Relaxed point defects in TeY4O4F2 (R-3m)

Each is one defect in a periodic cell, named by the atoms that it adds and removes. Nearby atoms may have rearranged, and its site needn't be the most stable one. Unless it was free, the lattice is the bulk crystal's, which may come from another functional.

One interstitial H atom (F14HO28Te7Y28, charge +1), loosely relaxed in r2SCAN:
78
Lattice="-9.6283 3.3353 0 -1.9257 10.006 0 -1.9257 -1.1118 -13.4802" pbc="T T T"
Y -5.799 1.109 -11.264
Y -3.868 4.455 -11.267
Y -7.702 4.443 -11.243
Y -11.596 4.46 -11.197
Y -9.66 7.799 -11.223
Y -5.822 7.78 -11.219
Y -11.564 11.115 -11.248
O -3.869 -0.003 -10.707
O -5.786 3.334 -10.722
O -9.661 3.351 -10.736
O -11.568 6.669 -10.708
O -7.734 6.665 -10.708
O -3.871 6.687 -10.721
O -9.647 10.007 -10.711
O -5.791 1.113 -8.998
O -1.948 1.117 -8.974
O -7.718 4.439 -8.994
O -3.865 4.453 -9
O -9.648 7.789 -8.978
O -5.803 7.779 -8.978
O -11.565 11.126 -8.996
Y -9.643 3.337 -8.451
Y -5.786 3.335 -8.454
Y -3.867 6.673 -8.454
Y -11.577 6.681 -8.436
Y -7.726 6.665 -8.437
Y -9.641 10.015 -8.442
Y -5.805 10.004 -8.435
F -7.714 2.221 -7.428
F -3.869 2.228 -7.427
F -9.64 5.559 -7.425
F -5.792 5.551 -7.431
F -11.572 8.901 -7.43
F -7.717 8.899 -7.423
F -3.865 8.893 -7.432
F -9.639 3.334 -6.066
F -5.783 3.327 -6.061
F -1.937 3.336 -6.061
F -7.712 6.671 -6.057
F -3.862 6.665 -6.066
F -9.636 9.998 -6.06
F -5.785 10.011 -6.057
Y -7.704 2.211 -5.053
Y -5.773 5.557 -5.055
Y -3.851 8.898 -5.053
Y -3.866 2.222 -5.035
Y -1.937 5.549 -5.047
Y -9.637 5.557 -5.04
Y -7.712 8.89 -5.036
O -1.932 1.118 -4.496
O -7.705 4.441 -4.514
O -3.86 4.444 -4.492
O -9.641 7.773 -4.493
O -5.775 7.785 -4.51
O -11.559 11.109 -4.512
O -7.714 11.109 -4.488
O -3.863 2.223 -2.767
O -9.617 5.542 -2.753
O -5.783 5.563 -2.783
O -1.932 5.553 -2.777
O -7.706 8.877 -2.768
O -3.842 8.897 -2.783
O -9.636 12.227 -2.78
Y -7.682 4.43 -2.291
Y -5.754 7.786 -2.269
Y -1.917 7.762 -2.267
Y -1.949 1.111 -2.246
Y -3.857 4.447 -2.225
Y -9.641 7.784 -2.24
Y -7.705 11.109 -2.221
Te -1.941 3.321 -0.003
Te -5.799 3.352 -0.008
H -8.675 5.004 -0.005
Te -7.68 6.697 -0.003
Te -3.84 6.722 -0.01
Te -9.638 10.003 -0.006
Te -5.806 9.963 -0.001
Te -1.976 9.983 -0.004

One interstitial H atom (F14HO28Te7Y28, charge -1), relaxed in r2SCAN:
78
Lattice="-9.6283 3.3353 0 -1.9257 10.006 0 -1.9257 -1.1118 -13.4802" pbc="T T T"
Te -11.561 8.918 -13.479
Te -3.854 8.9 -13.423
Y -5.787 1.11 -11.285
Y -11.564 4.448 -11.268
Y -7.707 4.447 -11.284
Y -3.858 4.443 -11.282
Y -9.637 7.782 -11.285
Y -5.787 7.776 -11.268
Y -11.558 11.119 -11.266
O -3.861 -0.002 -10.714
O -9.628 3.339 -10.711
O -5.78 3.333 -10.718
O -11.56 6.673 -10.715
O -7.712 6.667 -10.718
O -3.856 6.664 -10.709
O -9.63 10.005 -10.717
O -5.78 1.112 -9.002
O -1.931 1.112 -8.998
O -7.705 4.449 -9.002
O -3.856 4.444 -8.997
O -9.634 7.783 -9.002
O -5.785 7.779 -8.995
O -11.555 11.117 -8.996
Y -9.63 3.337 -8.454
Y -5.783 3.334 -8.461
Y -11.558 6.672 -8.459
Y -7.713 6.666 -8.461
Y -3.856 6.669 -8.457
Y -9.631 10.008 -8.462
Y -5.78 10.005 -8.461
F -7.704 2.232 -7.443
F -3.854 2.22 -7.44
F -9.641 5.556 -7.443
F -5.784 5.557 -7.44
F -11.559 8.895 -7.441
F -7.709 8.896 -7.443
F -3.85 8.888 -7.443
F -9.633 3.333 -6.08
F -5.781 3.33 -6.074
F -1.927 3.339 -6.075
F -7.733 6.662 -6.088
F -3.859 6.671 -6.074
F -9.629 10.029 -6.088
F -5.763 9.987 -6.086
Y -7.706 2.222 -5.019
Y -3.845 2.224 -5.034
Y -5.788 5.548 -5.034
Y -9.635 5.559 -5.018
Y -1.936 5.569 -5.031
Y -7.707 8.893 -5.049
Y -3.856 8.892 -5.019
O -1.938 1.113 -4.531
O -3.857 4.447 -4.509
O -7.703 4.451 -4.528
O -9.64 7.827 -4.529
O -5.817 7.751 -4.529
O -11.557 11.11 -4.527
O -7.665 11.102 -4.53
H -9.634 3.333 -3.013
O -3.813 2.227 -2.784
O -5.798 5.52 -2.785
O -1.956 5.592 -2.783
O -9.636 5.73 -2.777
O -4.006 8.811 -2.777
O -7.707 8.894 -2.784
O -9.483 12.144 -2.777
Y -1.808 1.049 -2.27
Y -7.817 4.375 -2.266
Y -1.933 7.917 -2.267
Y -3.853 4.446 -2.233
Y -5.834 7.719 -2.23
Y -9.656 7.861 -2.23
Y -7.623 11.099 -2.23
Te -5.79 3.345 -0.004
Te -1.932 3.323 -0.01
Te -7.736 6.65 0
Te -3.845 6.662 -0.005
Te -5.76 9.995 0

One interstitial H atom (F14HO28Te7Y28, atomic moments summing to 0.6 μB), loosely relaxed in r2SCAN:
78
Lattice="-9.6283 3.3353 0 -1.9257 10.006 0 -1.9257 -1.1118 -13.4802" pbc="T T T"
Y -5.763 1.156 -11.252
Y -3.775 4.512 -11.25
Y -11.576 4.402 -11.193
Y -7.703 4.446 -11.228
Y -5.883 7.787 -11.212
Y -9.768 7.862 -11.212
Y -11.569 10.999 -11.237
O -3.872 -0.007 -10.702
O -9.639 3.333 -10.726
O -5.775 3.362 -10.718
O -11.559 6.545 -10.711
O -7.76 6.656 -10.7
O -3.98 6.746 -10.725
O -9.531 10.07 -10.714
O -5.765 1.134 -8.97
O -1.946 1.083 -8.957
O -7.715 4.439 -8.979
O -3.872 4.45 -8.984
O -9.641 7.787 -8.963
O -5.83 7.791 -8.956
O -11.571 11.133 -8.982
Y -9.638 3.33 -8.46
Y -5.78 3.34 -8.461
Y -11.574 6.689 -8.457
Y -3.859 6.669 -8.471
Y -9.647 10.012 -8.46
Y -7.732 6.664 -8.446
Y -5.805 10.005 -8.427
F -7.721 2.219 -7.425
F -3.848 2.239 -7.41
F -9.642 5.556 -7.421
F -5.789 5.553 -7.421
F -11.572 8.899 -7.409
F -7.729 8.907 -7.411
F -3.866 8.878 -7.417
F -9.64 3.334 -6.056
F -5.787 3.323 -6.058
F -1.927 3.338 -6.052
F -7.716 6.675 -6.051
F -3.86 6.662 -6.059
F -9.638 10.003 -6.053
F -5.788 10.011 -6.048
Y -7.703 2.213 -5.062
Y -1.94 5.548 -5.055
Y -5.773 5.559 -5.062
Y -3.852 8.897 -5.058
Y -3.863 2.225 -5.041
Y -9.639 5.556 -5.046
Y -7.713 8.89 -5.043
O -1.933 1.117 -4.499
O -7.704 4.445 -4.519
O -3.865 4.441 -4.498
O -9.64 7.776 -4.493
O -5.774 7.783 -4.515
O -11.559 11.109 -4.511
O -7.714 11.111 -4.49
O -3.86 2.224 -2.776
O -9.62 5.541 -2.766
O -5.786 5.562 -2.792
O -1.939 5.553 -2.79
O -7.703 8.875 -2.78
O -3.845 8.895 -2.791
O -9.637 12.238 -2.795
Y -7.686 4.435 -2.287
Y -5.755 7.784 -2.266
Y -1.915 7.765 -2.265
Y -1.949 1.11 -2.242
Y -3.856 4.447 -2.222
Y -9.641 7.784 -2.241
Y -7.705 11.113 -2.223
Te -9.653 10.002 -0.058
Te -1.921 3.328 -0.018
Te -5.801 3.352 -0.018
H -8.666 5.003 -0.022
Te -7.686 6.688 -0.014
Te -3.825 6.708 -0.018
Te -5.825 9.958 -0.015
Te -1.962 9.981 -0.015
